Relaxed structures from a DFT study of Ga on Cu's site at the intrinsic stacking fault on (111) in Cu (Fm-3m)

They can include metastable forms and reference structures, such as a clean host or a free molecule. Learned potentials proposed many of the starting structures, and made any amorphous part.

A guest at one site (Cu131Ga), relaxed in r2SCAN:
132
Lattice="7.5852 -4.3793 0 0 8.7586 0 0 0 22.7193" pbc="T T T"
Cu 5.057 -2.919 2.056
Cu 1.264 -0.73 2.054
Cu 3.793 -0.73 2.056
Cu 6.321 -0.73 2.056
Cu 0 1.46 2.054
Cu 2.529 1.46 2.054
Cu 5.057 1.46 2.056
Cu 1.264 3.649 2.056
Cu 3.793 3.649 2.056
Cu 6.321 3.649 2.056
Cu 0 5.839 2.056
Cu 2.528 5.839 2.056
Cu 6.321 -3.649 4.117
Cu 2.528 -1.46 4.117
Cu 5.056 -1.459 4.119
Cu 1.264 0.73 4.113
Cu 3.792 0.731 4.117
Cu 6.321 0.73 4.118
Cu 0 2.919 4.117
Cu 2.529 2.919 4.117
Cu 5.058 2.92 4.119
Cu 1.264 5.108 4.119
Cu 3.793 5.109 4.118
Cu 0.001 7.299 4.117
Cu 6.318 -2.188 6.179
Cu 0.001 0 6.177
Cu 2.528 0 6.177
Cu 5.056 0.002 6.18
Cu 7.584 -0.002 6.18
Cu 1.264 2.189 6.177
Cu 3.796 2.192 6.179
Cu 6.323 2.189 6.18
Cu 2.53 4.377 6.18
Cu 5.058 4.382 6.18
Cu 1.264 6.565 6.179
Cu 3.79 6.569 6.18
Cu 5.053 -2.918 8.244
Cu 7.576 -2.914 8.235
Cu 3.797 -0.733 8.241
Cu 6.318 -0.728 8.244
Cu 2.537 1.465 8.235
Cu 5.06 1.461 8.244
Cu 6.316 3.647 8.241
Cu 1.264 3.655 8.241
Cu 3.795 3.652 8.244
Cu -0.001 5.835 8.244
Cu 2.529 5.835 8.244
Cu 1.264 8.018 8.235
Cu 5.059 -1.461 10.318
Cu 7.578 -1.444 10.318
Ga 1.264 0.73 10.323
Cu 3.81 0.729 10.318
Cu 6.321 0.73 10.318
Cu 2.536 2.935 10.318
Cu 5.054 2.918 10.318
Cu 7.576 2.905 10.318
Cu 1.264 5.112 10.318
Cu 3.793 5.109 10.318
Cu 6.304 5.108 10.318
Cu 2.538 7.285 10.318
Cu 5.053 -2.918 12.398
Cu 7.575 -2.913 12.409
Cu 3.796 -0.732 12.401
Cu 6.317 -0.727 12.398
Cu 2.539 1.466 12.409
Cu 5.061 1.462 12.398
Cu 6.317 3.647 12.401
Cu 1.264 3.653 12.401
Cu 3.796 3.652 12.398
Cu 0 5.834 12.398
Cu 2.529 5.834 12.398
Cu 1.264 8.017 12.409
Cu 2.531 -1.46 14.467
Cu 5.059 -1.461 14.468
Cu 1.264 0.73 14.47
Cu 3.794 0.728 14.467
Cu 6.321 0.73 14.467
Cu 0.001 2.922 14.467
Cu 2.528 2.922 14.467
Cu 5.054 2.918 14.468
Cu 7.583 2.919 14.467
Cu 1.264 5.112 14.468
Cu 3.793 5.109 14.467
Cu 6.319 5.108 14.467
Cu 3.793 -2.19 16.528
Cu 6.322 -2.19 16.528
Cu -0.001 0 16.529
Cu 2.529 0 16.529
Cu 5.057 0 16.528
Cu 1.264 2.19 16.529
Cu 3.791 2.189 16.528
Cu 6.32 2.19 16.528
Cu 0 4.38 16.528
Cu 2.528 4.38 16.528
Cu 5.056 4.379 16.528
Cu 1.264 6.57 16.528
Cu 5.057 -2.919 18.589
Cu 1.264 -0.73 18.591
Cu 3.793 -0.73 18.59
Cu 6.321 -0.73 18.589
Cu 0 1.46 18.591
Cu 2.528 1.46 18.591
Cu 5.056 1.46 18.589
Cu 1.264 3.65 18.59
Cu 3.792 3.649 18.589
Cu 6.321 3.649 18.59
Cu 0 5.839 18.589
Cu 2.528 5.839 18.589
Cu 6.321 -3.649 20.651
Cu 2.529 -1.46 20.651
Cu 5.057 -1.46 20.651
Cu 1.264 0.73 20.651
Cu 3.793 0.73 20.651
Cu 6.321 0.73 20.65
Cu 0 2.92 20.651
Cu 2.529 2.92 20.651
Cu 5.057 2.92 20.651
Cu 1.264 5.109 20.651
Cu 3.793 5.109 20.65
Cu 0 7.299 20.651
Cu 3.793 -2.19 22.713
Cu 6.321 -2.189 22.713
Cu 0 0 22.713
Cu 2.529 0 22.713
Cu 5.057 0 22.713
Cu 1.264 2.19 22.713
Cu 3.793 2.19 22.713
Cu 6.321 2.19 22.713
Cu 0 4.379 22.713
Cu 2.528 4.379 22.713
Cu 5.057 4.379 22.713
Cu 1.264 6.569 22.713

A guest at one site (Cu131Ga), relaxed in r2SCAN:
132
Lattice="7.5852 -4.3793 0 0 8.7586 0 0 0 22.7193" pbc="T T T"
Cu 2.528 1.46 2.046
Cu 5.057 -2.92 2.054
Cu 1.265 -0.73 2.052
Cu 3.792 -0.73 2.052
Cu 6.319 -0.729 2.054
Cu 0 1.461 2.052
Cu 5.057 1.461 2.052
Cu 1.263 3.649 2.052
Cu 3.793 3.649 2.052
Cu 6.323 3.65 2.054
Cu 0 5.839 2.054
Cu 2.528 5.837 2.054
Cu 6.322 -3.647 4.117
Cu 5.054 -1.46 4.117
Cu 7.581 -1.458 4.114
Cu 1.265 0.73 4.11
Cu 3.792 0.73 4.11
Cu 6.32 0.732 4.117
Cu 2.528 2.919 4.11
Cu 5.06 2.922 4.114
Cu 1.263 5.107 4.117
Cu 3.794 5.107 4.117
Cu 0.003 7.299 4.117
Cu 2.528 7.295 4.114
Cu 6.318 -2.188 6.182
Cu 2.528 -0.011 6.168
Cu 5.06 -0.002 6.177
Cu 7.582 0.002 6.182
Cu 1.255 2.195 6.168
Cu 3.802 2.195 6.168
Cu 6.324 2.192 6.182
Cu 2.528 4.383 6.177
Cu 5.06 4.381 6.182
Cu 7.582 4.378 6.177
Cu 1.264 6.565 6.182
Cu 3.792 6.565 6.182
Cu 5.057 -2.92 8.251
Cu 7.568 -2.92 8.25
Cu 3.801 -0.745 8.25
Cu 6.321 -0.73 8.25
Ga 2.528 1.46 8.255
Cu 5.074 1.46 8.25
Cu 6.321 3.649 8.25
Cu 1.256 3.664 8.25
Cu 3.801 3.664 8.25
Cu 0 5.839 8.251
Cu 2.528 5.839 8.25
Cu 1.256 8.014 8.25
Cu 5.06 -1.462 10.324
Cu 7.582 -1.458 10.329
Cu 1.254 0.724 10.338
Cu 3.803 0.724 10.338
Cu 6.324 0.728 10.324
Cu 2.528 2.931 10.338
Cu 5.059 2.921 10.329
Cu 7.582 2.918 10.324
Cu 1.264 5.113 10.324
Cu 3.792 5.113 10.324
Cu 6.318 5.107 10.324
Cu 2.528 7.296 10.329
Cu 5.057 -2.92 12.399
Cu 7.583 -2.918 12.401
Cu 3.792 -0.732 12.401
Cu 6.319 -0.729 12.401
Cu 2.528 1.46 12.404
Cu 5.059 1.461 12.401
Cu 1.262 3.65 12.401
Cu 3.794 3.65 12.401
Cu 6.323 3.651 12.401
Cu 0 5.839 12.399
Cu 2.528 5.837 12.401
Cu 1.264 8.027 12.401
Cu 6.321 -3.649 14.466
Cu 2.528 -1.46 14.465
Cu 5.057 -1.46 14.466
Cu 1.263 0.729 14.467
Cu 3.794 0.729 14.467
Cu 6.321 0.73 14.466
Cu 0 2.92 14.465
Cu 2.528 2.921 14.467
Cu 5.057 2.92 14.465
Cu 1.264 5.109 14.466
Cu 3.793 5.109 14.466
Cu 0 7.298 14.466
Cu 3.792 -2.189 16.526
Cu 6.321 -2.19 16.526
Cu -0.001 0 16.526
Cu 2.528 0 16.526
Cu 5.057 0 16.526
Cu 1.264 2.19 16.526
Cu 3.793 2.19 16.526
Cu 6.321 2.19 16.526
Cu 0 4.379 16.526
Cu 2.528 4.38 16.526
Cu 5.057 4.379 16.526
Cu 1.264 6.569 16.526
Cu 5.057 -2.92 18.587
Cu 1.264 -0.73 18.587
Cu 3.793 -0.73 18.587
Cu 6.321 -0.73 18.588
Cu 0 1.46 18.587
Cu 2.528 1.46 18.587
Cu 5.057 1.46 18.587
Cu 1.264 3.65 18.587
Cu 3.793 3.65 18.587
Cu 6.321 3.649 18.588
Cu 0 5.839 18.587
Cu 2.528 5.839 18.588
Cu 6.321 -3.649 20.649
Cu 2.528 -1.46 20.648
Cu 5.057 -1.46 20.649
Cu 1.264 0.73 20.648
Cu 3.793 0.73 20.648
Cu 6.321 0.73 20.649
Cu 0 2.92 20.648
Cu 2.528 2.92 20.648
Cu 5.057 2.92 20.648
Cu 1.264 5.109 20.649
Cu 3.793 5.109 20.649
Cu 0 7.299 20.649
Cu 3.792 -2.19 22.711
Cu 6.321 -2.189 22.711
Cu 0 0 22.71
Cu 2.528 -0.001 22.709
Cu 5.056 0 22.71
Cu 1.264 2.19 22.709
Cu 3.793 2.19 22.709
Cu 6.321 2.19 22.711
Cu -0.001 4.379 22.711
Cu 2.528 4.379 22.71
Cu 5.058 4.379 22.711
Cu 1.265 6.568 22.711

A guest at one site (Cu131Ga), relaxed in r2SCAN:
132
Lattice="7.5852 -4.3793 0 0 8.7586 0 0 0 22.7193" pbc="T T T"
Cu 5.053 -2.917 2.049
Cu 1.264 -0.73 2.045
Cu 0 1.459 2.045
Cu 2.532 1.462 2.049
Cu 6.322 3.65 2.045
Cu 0 5.834 2.049
Cu 3.791 -0.727 2.052
Cu 6.319 -0.732 2.052
Cu 5.06 1.459 2.052
Cu 1.266 3.647 2.052
Cu 3.794 3.652 2.052
Cu 2.526 5.839 2.052
Cu 6.312 -3.644 4.102
Cu 2.531 -1.462 4.112
Cu 5.053 -1.458 4.118
Cu 1.273 0.735 4.102
Cu 3.796 0.732 4.118
Cu 6.321 0.726 4.118
Cu 0 2.923 4.112
Cu 2.532 2.921 4.118
Cu 5.054 2.918 4.112
Cu 1.264 5.105 4.118
Cu 3.789 5.111 4.118
Cu 0 7.288 4.102
Cu 3.792 -2.189 6.188
Cu 6.313 -2.176 6.187
Ga 0 0 6.188
Cu 2.545 0 6.187
Cu 5.057 0 6.188
Cu 1.272 2.204 6.187
Cu 3.793 2.19 6.188
Cu 6.313 2.176 6.187
Cu 0 4.379 6.188
Cu 2.528 4.379 6.188
Cu 5.041 4.379 6.187
Cu 1.272 6.555 6.187
Cu 5.053 -2.918 8.262
Cu 1.273 -0.735 8.271
Cu 3.796 -0.732 8.257
Cu 6.321 -0.726 8.257
Cu 0 1.471 8.271
Cu 2.532 1.462 8.262
Cu 5.054 1.458 8.257
Cu 3.79 3.648 8.257
Cu 6.312 3.644 8.271
Cu 1.264 3.653 8.257
Cu 0 5.835 8.262
Cu 2.531 5.837 8.257
Cu 6.322 -3.65 10.331
Cu 2.532 -1.462 10.329
Cu 5.059 -1.459 10.325
Cu 1.263 0.729 10.331
Cu 3.792 0.728 10.325
Cu 6.319 0.732 10.325
Cu 0 2.923 10.329
Cu 2.526 2.92 10.325
Cu 5.053 2.918 10.329
Cu 1.266 5.111 10.325
Cu 3.793 5.107 10.325
Cu 0 7.3 10.331
Cu 5.056 -2.919 12.398
Cu 1.265 -0.731 12.401
Cu 3.793 -0.73 12.399
Cu 6.321 -0.729 12.399
Cu 0 1.461 12.401
Cu 2.529 1.46 12.398
Cu 5.057 1.459 12.399
Cu 1.265 3.65 12.399
Cu 3.792 3.649 12.399
Cu 6.32 3.649 12.401
Cu 0 5.839 12.398
Cu 2.529 5.839 12.399
Cu 6.321 -3.649 14.464
Cu 2.529 -1.46 14.464
Cu 5.057 -1.46 14.463
Cu 1.264 0.73 14.464
Cu 3.792 0.73 14.463
Cu 6.321 0.73 14.463
Cu 0 2.921 14.464
Cu 2.528 2.919 14.463
Cu 5.056 2.919 14.464
Cu 1.264 5.109 14.463
Cu 3.793 5.109 14.463
Cu 0 7.299 14.464
Cu 3.793 -2.19 16.524
Cu 6.321 -2.189 16.524
Cu 0 0 16.524
Cu 2.529 0 16.524
Cu 5.057 0 16.523
Cu 1.264 2.19 16.524
Cu 3.792 2.189 16.524
Cu 6.321 2.19 16.524
Cu 0 4.38 16.524
Cu 2.528 4.379 16.523
Cu 5.057 4.379 16.524
Cu 1.265 6.569 16.524
Cu 5.057 -2.919 18.584
Cu 1.264 -0.73 18.584
Cu 3.793 -0.73 18.585
Cu 6.321 -0.73 18.585
Cu 0 1.46 18.584
Cu 2.529 1.46 18.584
Cu 5.057 1.46 18.585
Cu 1.264 3.649 18.585
Cu 3.793 3.649 18.585
Cu 6.321 3.649 18.584
Cu 0 5.839 18.584
Cu 2.528 5.839 18.585
Cu 6.32 -3.649 20.644
Cu 2.528 -1.46 20.645
Cu 5.056 -1.46 20.647
Cu 1.265 0.73 20.644
Cu 3.793 0.731 20.647
Cu 6.321 0.729 20.647
Cu 0 2.919 20.645
Cu 2.529 2.919 20.647
Cu 5.057 2.92 20.645
Cu 1.264 5.109 20.647
Cu 3.792 5.11 20.647
Cu 0 7.298 20.644
Cu 3.79 -2.188 22.709
Cu 6.32 -2.19 22.706
Cu 0 0 22.701
Cu 2.529 0.001 22.706
Cu 5.057 0 22.709
Cu 1.265 2.189 22.706
Cu 3.795 2.191 22.709
Cu 6.322 2.189 22.706
Cu 0 4.377 22.709
Cu 2.528 4.379 22.709
Cu 5.057 4.38 22.706
Cu 1.263 6.568 22.706

A guest at one site (Cu131Ga), relaxed in r2SCAN:
132
Lattice="7.5852 -4.3793 0 0 8.7586 0 0 0 22.7193" pbc="T T T"
Cu 5.057 -2.92 2.059
Cu 7.568 -2.92 2.059
Cu 3.801 -0.744 2.059
Cu 6.321 -0.73 2.059
Ga 2.528 1.46 2.059
Cu 5.074 1.46 2.059
Cu 6.321 3.649 2.059
Cu 1.256 3.664 2.059
Cu 3.801 3.664 2.059
Cu 0 5.839 2.059
Cu 2.528 5.839 2.059
Cu 1.256 8.014 2.059
Cu 5.06 -1.462 4.129
Cu 7.582 -1.458 4.134
Cu 1.255 0.724 4.145
Cu 3.802 0.724 4.145
Cu 6.324 0.728 4.129
Cu 2.528 2.93 4.145
Cu 5.06 2.921 4.134
Cu 7.582 2.918 4.129
Cu 1.264 5.113 4.129
Cu 3.792 5.113 4.129
Cu 6.318 5.107 4.129
Cu 2.528 7.295 4.134
Cu 3.794 -2.187 6.194
Cu 6.322 -2.192 6.194
Cu 2.528 0.001 6.201
Cu 5.061 -0.002 6.197
Cu 1.265 2.189 6.201
Cu 3.792 2.189 6.201
Cu 6.32 2.187 6.194
Cu 0.003 4.38 6.194
Cu 2.528 4.384 6.197
Cu 5.054 4.38 6.194
Cu 7.581 4.377 6.197
Cu 1.263 6.571 6.194
Cu 5.057 -2.92 8.256
Cu 1.263 -0.73 8.258
Cu 3.793 -0.73 8.258
Cu 6.323 -0.731 8.255
Cu 0 1.459 8.258
Cu 2.528 1.46 8.263
Cu 5.057 1.459 8.258
Cu 6.319 3.648 8.255
Cu 1.265 3.65 8.258
Cu 3.792 3.65 8.258
Cu 0 5.839 8.256
Cu 2.528 5.841 8.255
Cu 6.321 -3.65 10.321
Cu 2.528 -1.459 10.322
Cu 5.057 -1.46 10.321
Cu 1.264 0.73 10.323
Cu 3.793 0.73 10.323
Cu 6.321 0.729 10.321
Cu 0 2.919 10.322
Cu 2.528 2.92 10.323
Cu 5.056 2.919 10.322
Cu 1.265 5.11 10.321
Cu 3.792 5.11 10.321
Cu -0.001 7.299 10.321
Cu 5.057 -2.92 12.392
Cu 1.264 -0.73 12.393
Cu 3.793 -0.73 12.393
Cu 6.321 -0.73 12.393
Cu -0.001 1.46 12.393
Cu 2.528 1.46 12.393
Cu 5.057 1.46 12.393
Cu 1.264 3.65 12.393
Cu 3.793 3.65 12.393
Cu 6.321 3.649 12.393
Cu 0 5.839 12.392
Cu 2.528 5.839 12.393
Cu 6.321 -3.649 14.458
Cu 2.528 -1.46 14.458
Cu 5.057 -1.46 14.458
Cu 1.264 0.73 14.458
Cu 3.793 0.73 14.458
Cu 6.321 0.73 14.458
Cu 0 2.92 14.458
Cu 2.528 2.92 14.458
Cu 5.057 2.92 14.458
Cu 1.264 5.109 14.458
Cu 3.793 5.109 14.458
Cu 0 7.299 14.458
Cu 3.792 -2.19 16.519
Cu 6.321 -2.189 16.519
Cu 0 0 16.518
Cu 2.528 -0.001 16.517
Cu 5.056 0 16.518
Cu 1.264 2.19 16.517
Cu 3.793 2.19 16.517
Cu 6.321 2.19 16.519
Cu -0.001 4.379 16.519
Cu 2.528 4.379 16.518
Cu 5.057 4.379 16.519
Cu 1.265 6.568 16.519
Cu 5.057 -2.92 18.581
Cu 1.265 -0.731 18.578
Cu 3.792 -0.731 18.578
Cu 6.319 -0.729 18.581
Cu 0 1.461 18.578
Cu 2.528 1.46 18.573
Cu 5.057 1.461 18.578
Cu 1.263 3.649 18.578
Cu 3.794 3.649 18.578
Cu 6.323 3.651 18.581
Cu 0 5.839 18.581
Cu 2.528 5.837 18.581
Cu 6.322 -3.647 20.644
Cu 5.054 -1.46 20.644
Cu 7.581 -1.457 20.64
Cu 1.265 0.73 20.636
Cu 3.792 0.73 20.636
Cu 6.32 0.732 20.644
Cu 2.528 2.919 20.636
Cu 5.061 2.922 20.64
Cu 1.263 5.107 20.644
Cu 3.794 5.107 20.644
Cu 0.003 7.299 20.644
Cu 2.528 7.294 20.64
Cu 6.318 -2.188 22.709
Cu 2.528 -0.011 22.693
Cu 5.06 -0.002 22.703
Cu 7.582 0.002 22.709
Cu 1.255 2.195 22.693
Cu 3.802 2.195 22.693
Cu 6.324 2.192 22.709
Cu 2.528 4.383 22.703
Cu 5.06 4.381 22.709
Cu 7.582 4.377 22.703
Cu 1.264 6.565 22.709
Cu 3.792 6.565 22.709

A guest at one site (Cu131Ga), relaxed in r2SCAN:
132
Lattice="7.5852 -4.3793 0 0 8.7586 0 0 0 22.7193" pbc="T T T"
Cu 5.054 -2.918 2.07
Cu 1.274 -0.735 2.081
Cu 3.796 -0.732 2.065
Cu 6.321 -0.726 2.065
Cu 0 1.471 2.081
Cu 2.532 1.462 2.07
Cu 5.053 1.458 2.065
Cu 3.789 3.647 2.065
Cu 6.312 3.644 2.081
Cu 1.264 3.653 2.065
Cu 0 5.835 2.07
Cu 2.532 5.837 2.065
Cu 6.322 -3.65 4.137
Cu 2.532 -1.462 4.134
Cu 5.06 -1.46 4.13
Cu 1.264 0.73 4.137
Cu 3.791 0.727 4.13
Cu 6.319 0.732 4.13
Cu 0 2.924 4.134
Cu 2.526 2.92 4.13
Cu 5.053 2.917 4.134
Cu 1.266 5.111 4.13
Cu 3.794 5.107 4.13
Cu 0 7.299 4.137
Cu 3.795 -2.191 6.192
Cu 6.322 -2.189 6.195
Cu 0 0 6.2
Cu 2.529 -0.001 6.195
Cu 5.057 0 6.193
Cu 1.263 2.19 6.195
Cu 3.79 2.188 6.192
Cu 6.32 2.19 6.195
Cu 0 4.382 6.192
Cu 2.528 4.379 6.193
Cu 5.057 4.378 6.195
Cu 1.265 6.569 6.195
Cu 5.057 -2.92 8.255
Cu 1.265 -0.73 8.256
Cu 3.793 -0.731 8.254
Cu 6.321 -0.729 8.254
Cu 0 1.461 8.256
Cu 2.528 1.46 8.255
Cu 5.056 1.46 8.254
Cu 1.264 3.65 8.254
Cu 3.792 3.649 8.254
Cu 6.32 3.649 8.256
Cu 0 5.839 8.255
Cu 2.529 5.839 8.254
Cu 6.321 -3.649 10.319
Cu 2.529 -1.46 10.32
Cu 5.057 -1.46 10.319
Cu 1.264 0.73 10.319
Cu 3.793 0.73 10.319
Cu 6.321 0.73 10.319
Cu 0 2.92 10.32
Cu 2.528 2.92 10.319
Cu 5.056 2.919 10.32
Cu 1.264 5.109 10.319
Cu 3.792 5.109 10.319
Cu 0 7.299 10.319
Cu 5.056 -2.919 12.39
Cu 1.264 -0.73 12.39
Cu 3.793 -0.73 12.391
Cu 6.321 -0.73 12.391
Cu 0 1.46 12.39
Cu 2.529 1.46 12.39
Cu 5.057 1.46 12.391
Cu 1.264 3.649 12.391
Cu 3.792 3.649 12.391
Cu 6.321 3.649 12.39
Cu 0 5.839 12.39
Cu 2.528 5.839 12.391
Cu 6.32 -3.649 14.454
Cu 2.528 -1.46 14.455
Cu 5.056 -1.46 14.456
Cu 1.265 0.73 14.454
Cu 3.793 0.731 14.456
Cu 6.321 0.729 14.456
Cu 0 2.919 14.455
Cu 2.529 2.919 14.456
Cu 5.057 2.92 14.455
Cu 1.264 5.109 14.456
Cu 3.792 5.11 14.456
Cu 0 7.298 14.454
Cu 3.79 -2.188 16.517
Cu 6.32 -2.19 16.515
Cu 0 0 16.509
Cu 2.529 0.001 16.515
Cu 5.057 0 16.517
Cu 1.265 2.189 16.515
Cu 3.795 2.191 16.517
Cu 6.322 2.189 16.515
Cu 0 4.377 16.517
Cu 2.528 4.379 16.517
Cu 5.057 4.38 16.515
Cu 1.263 6.568 16.515
Cu 5.053 -2.917 18.576
Cu 1.264 -0.73 18.572
Cu 3.791 -0.727 18.58
Cu 6.319 -0.732 18.58
Cu 0 1.459 18.572
Cu 2.532 1.462 18.576
Cu 5.06 1.46 18.58
Cu 1.266 3.647 18.58
Cu 6.322 3.65 18.572
Cu 3.794 3.652 18.58
Cu 0 5.834 18.576
Cu 2.526 5.839 18.58
Cu 6.312 -3.644 20.629
Cu 2.532 -1.462 20.639
Cu 5.053 -1.458 20.645
Cu 1.274 0.735 20.629
Cu 3.796 0.732 20.645
Cu 6.321 0.726 20.645
Cu 0 2.923 20.639
Cu 2.532 2.921 20.645
Cu 5.054 2.918 20.639
Cu 1.264 5.105 20.645
Cu 3.789 5.111 20.645
Cu 0 7.288 20.629
Cu 3.793 -2.19 22.714
Cu 6.313 -2.175 22.714
Ga 0 0 22.714
Cu 2.545 0 22.714
Cu 5.057 0 22.714
Cu 1.273 2.204 22.714
Cu 3.793 2.19 22.714
Cu 6.313 2.175 22.714
Cu 0 4.379 22.714
Cu 2.528 4.379 22.714
Cu 5.04 4.379 22.714
Cu 1.273 6.554 22.714
